Relaxed structures from a DFT study of these cases:
- pseudomorphic Os on Ag(111)
- Os (P63/mmc)

They can include metastable forms and reference structures, such as a clean host or a free molecule. Learned potentials proposed many of the starting structures, and made any amorphous part.

Whole layers (Ag8Os, net moment 1.1 μB), relaxed in r2SCAN+rVV10 with the first 2 atoms held:
9
Lattice="2.8829 0 0 1.4414 2.4966 0 0 0 38.5" pbc="T T F"
Ag 1.441 0.832 2
Ag 2.883 1.664 4.354
Ag 0 0 6.705
Ag 1.441 0.832 9.062
Ag 2.883 1.664 11.419
Ag 1.441 2.496 13.779
Ag 1.442 0.832 16.134
Ag 2.883 1.664 18.479
Os 1.442 2.496 20.76

Whole layers (Ag8Os, net moment 1.1 μB), relaxed in r2SCAN+rVV10 with the first 2 atoms held:
9
Lattice="2.8829 0 0 1.4414 2.4966 0 0 0 38.5" pbc="T T F"
Ag 1.441 0.832 2
Ag 2.883 1.664 4.354
Ag 2.882 0 6.706
Ag 1.44 0.832 9.063
Ag 2.881 1.664 11.42
Ag 4.322 2.496 13.78
Ag 1.438 0.832 16.135
Ag 2.879 1.664 18.488
Os 1.437 0.832 20.776

Whole layers (Ag8Os), relaxed in PBEsol with the first 2 atoms held:
9
Lattice="2.8668 0 0 1.4334 2.4827 0 0 0 38.2848" pbc="T T F"
Ag 1.433 0.828 1.989
Ag 2.867 1.655 4.33
Ag 2.867 0 6.666
Ag 1.433 0.828 9.011
Ag 2.866 1.656 11.354
Ag 2.866 0.001 13.701
Ag 1.433 0.829 16.044
Ag 2.866 1.656 18.383
Os 2.866 0.001 20.631

Whole layers (Ag8Os), relaxed in rev-vdW-DF2 with the first 2 atoms held:
9
Lattice="2.9051 0 0 1.4526 2.5159 0 0 0 38.7976" pbc="T T F"
Ag 1.453 0.839 2.015
Ag 2.905 1.677 4.388
Ag 0 0 6.757
Ag 1.452 0.839 9.132
Ag 2.905 1.678 11.506
Ag 2.905 0 13.886
Ag 1.452 0.839 16.262
Ag 2.905 1.678 18.627
Os 2.905 0.001 20.898

Whole layers (Ag8Os, net moment 0.8 μB), relaxed in RPBE with the first 2 atoms held:
9
Lattice="2.9775 0 0 1.4888 2.5786 0 0 0 39.7643" pbc="T T F"
Ag 1.489 0.86 2.066
Ag 2.978 1.719 4.497
Ag 0 0 6.921
Ag 1.489 0.86 9.352
Ag 2.977 1.719 11.784
Ag 0 0 14.224
Ag 1.488 0.86 16.659
Ag 2.977 1.719 19.085
Os 2.977 0 21.37

Whole layers (Ag8Os2), relaxed in r2SCAN+rVV10 with the first 2 atoms held:
10
Lattice="2.8829 0 0 1.4414 2.4966 0 0 0 38.5" pbc="T T F"
Ag 1.441 0.832 2
Ag 2.883 1.664 4.354
Ag 4.324 2.496 6.707
Ag 1.44 0.831 9.065
Ag 2.881 1.663 11.423
Ag 4.322 2.494 13.783
Ag 1.438 0.829 16.14
Ag 2.88 1.661 18.495
Os 4.321 2.493 20.881
Os 1.438 0.829 22.828

Whole layers (Ag8Os2), relaxed in r2SCAN+rVV10 with the first 2 atoms held:
10
Lattice="2.8829 0 0 1.4414 2.4966 0 0 0 38.5" pbc="T T F"
Ag 1.441 0.832 2
Ag 2.883 1.664 4.354
Ag 0 0 6.707
Ag 1.441 0.832 9.066
Ag 2.883 1.664 11.425
Ag 1.441 2.496 13.785
Ag 1.441 0.832 16.141
Ag 2.883 1.664 18.494
Os 1.441 2.496 20.85
Os 2.883 1.664 22.796

Whole layers (Ag8Os2), relaxed in PBEsol with the first 2 atoms held:
10
Lattice="2.8668 0 0 1.4334 2.4827 0 0 0 38.2848" pbc="T T F"
Ag 1.433 0.828 1.989
Ag 2.867 1.655 4.33
Ag 0 0 6.667
Ag 1.433 0.828 9.012
Ag 2.867 1.655 11.356
Ag 1.433 2.482 13.702
Ag 1.433 0.826 16.044
Ag 2.867 1.652 18.388
Os 1.433 2.479 20.727
Os 2.867 1.651 22.677

Whole layers (Ag8Os2), relaxed in rev-vdW-DF2 with the first 2 atoms held:
10
Lattice="2.9051 0 0 1.4526 2.5159 0 0 0 38.7976" pbc="T T F"
Ag 1.453 0.839 2.015
Ag 2.905 1.677 4.388
Ag 1.452 2.513 6.758
Ag 1.452 0.832 9.135
Ag 2.904 1.668 11.512
Ag 1.451 2.504 13.89
Ag 1.451 0.824 16.265
Ag 2.903 1.661 18.638
Os 1.45 2.498 20.998
Os 2.903 1.659 22.952

Whole layers (Ag8Os2), relaxed in RPBE with the first 2 atoms held:
10
Lattice="2.9775 0 0 1.4888 2.5786 0 0 0 39.7643" pbc="T T F"
Ag 1.489 0.86 2.066
Ag 2.978 1.719 4.497
Ag 2.977 0.001 6.923
Ag 1.488 0.861 9.356
Ag 2.977 1.721 11.791
Ag 2.977 0.002 14.23
Ag 1.488 0.862 16.663
Ag 2.977 1.722 19.097
Os 2.977 0.003 21.479
Os 2.977 1.722 23.419

Whole layers (Ag8Os3), relaxed in r2SCAN+rVV10 with the first 2 atoms held:
11
Lattice="2.8829 0 0 1.4414 2.4966 0 0 0 38.5" pbc="T T F"
Ag 1.441 0.832 2
Ag 2.883 1.664 4.354
Ag 2.882 0 6.705
Ag 1.44 0.832 9.064
Ag 2.882 1.664 11.422
Ag 2.882 0 13.78
Ag 1.442 0.832 16.134
Ag 2.884 1.665 18.482
Os 0.003 0.001 20.823
Os 2.886 1.666 22.841
Os 0.004 0.001 24.84

Whole layers (Ag8Os3), relaxed in r2SCAN+rVV10 with the first 2 atoms held:
11
Lattice="2.8829 0 0 1.4414 2.4966 0 0 0 38.5" pbc="T T F"
Ag 1.441 0.832 2
Ag 2.883 1.664 4.354
Ag 2.878 0.002 6.705
Ag 1.432 0.835 9.065
Ag 2.869 1.669 11.422
Ag 2.865 0.006 13.782
Ag 1.421 0.839 16.142
Ag 2.861 1.672 18.491
Os 2.86 0.007 20.83
Os 2.86 1.672 22.901
Os 1.418 0.84 24.948

Whole layers (Ag8Os3), relaxed in PBEsol with the first 2 atoms held:
11
Lattice="2.8668 0 0 1.4334 2.4827 0 0 0 38.2848" pbc="T T F"
Ag 1.433 0.828 1.989
Ag 2.867 1.655 4.33
Ag 2.867 0.004 6.665
Ag 1.434 0.837 9.01
Ag 2.867 1.669 11.353
Ag 2.868 0.018 13.697
Ag 1.436 0.849 16.037
Ag 2.871 1.679 18.376
Os 2.873 0.024 20.703
Os 2.873 1.679 22.728
Os 2.873 0.024 24.733

Whole layers (Ag8Os3), relaxed in rev-vdW-DF2 with the first 2 atoms held:
11
Lattice="2.9051 0 0 1.4526 2.5159 0 0 0 38.7976" pbc="T T F"
Ag 1.453 0.839 2.015
Ag 2.905 1.677 4.388
Ag 0.001 0 6.758
Ag 1.454 0.839 9.136
Ag 2.907 1.678 11.513
Ag 0.001 0.001 13.891
Ag 1.453 0.84 16.265
Ag 2.905 1.678 18.634
Os 2.905 0.001 20.982
Os 2.905 1.678 23.009
Os 2.905 0.001 25.016

Whole layers (Ag8Os3), relaxed in RPBE with the first 2 atoms held:
11
Lattice="2.9775 0 0 1.4888 2.5786 0 0 0 39.7643" pbc="T T F"
Ag 1.489 0.86 2.066
Ag 2.978 1.719 4.497
Ag 4.462 2.577 6.923
Ag 1.48 0.857 9.357
Ag 2.964 1.715 11.794
Ag 4.447 2.573 14.232
Ag 1.464 0.852 16.665
Ag 2.947 1.71 19.094
Os 4.432 2.568 21.462
Os 2.943 1.709 23.472
Os 4.431 2.568 25.462

Whole layers (Ag8Os, net moment 1.3 μB), relaxed in r2SCAN+rVV10 with the first 2 atoms held:
9
Lattice="2.8829 0 0 1.4414 2.4966 0 0 0 38.5" pbc="T T F"
Ag 1.441 0.832 2
Ag 2.883 1.664 4.354
Ag 2.882 0 6.706
Ag 1.44 0.832 9.066
Ag 2.881 1.665 11.425
Ag 2.881 0 13.789
Ag 1.439 0.832 16.126
Os 2.88 1.665 18.427
Ag 2.88 0 20.716

Whole layers (Ag8Os, net moment 1.4 μB), relaxed in r2SCAN+rVV10 with the first 2 atoms held:
9
Lattice="2.8829 0 0 1.4414 2.4966 0 0 0 38.5" pbc="T T F"
Ag 1.441 0.832 2
Ag 2.883 1.664 4.354
Ag 1.441 2.496 6.707
Ag 1.441 0.831 9.068
Ag 2.883 1.663 11.428
Ag 1.441 2.494 13.793
Ag 1.441 0.829 16.136
Os 2.882 1.661 18.442
Ag 1.441 0.828 20.737

Whole layers (Ag8Os), relaxed in PBEsol with the first 2 atoms held:
9
Lattice="2.8668 0 0 1.4334 2.4827 0 0 0 38.2848" pbc="T T F"
Ag 1.433 0.828 1.989
Ag 2.867 1.655 4.33
Ag 0.001 0 6.667
Ag 1.435 0.827 9.014
Ag 2.869 1.655 11.36
Ag 1.436 2.482 13.71
Ag 1.437 0.827 16.036
Os 2.87 1.654 18.3
Ag 1.437 2.482 20.556

Whole layers (Ag8Os), relaxed in rev-vdW-DF2 with the first 2 atoms held:
9
Lattice="2.9051 0 0 1.4526 2.5159 0 0 0 38.7976" pbc="T T F"
Ag 1.453 0.839 2.015
Ag 2.905 1.677 4.388
Ag 0 0 6.758
Ag 1.453 0.839 9.137
Ag 2.906 1.677 11.518
Ag 0.001 0 13.902
Ag 1.453 0.838 16.257
Os 2.906 1.677 18.542
Ag 0.001 0 20.824

Whole layers (Ag8Os, net moment 0.9 μB), relaxed in RPBE with the first 2 atoms held:
9
Lattice="2.9775 0 0 1.4888 2.5786 0 0 0 39.7643" pbc="T T F"
Ag 1.489 0.86 2.066
Ag 2.978 1.719 4.497
Ag 0 0 6.923
Ag 1.489 0.859 9.359
Ag 2.978 1.719 11.798
Ag 0 0 14.246
Ag 1.489 0.859 16.659
Os 2.978 1.719 18.966
Ag 0 0 21.26
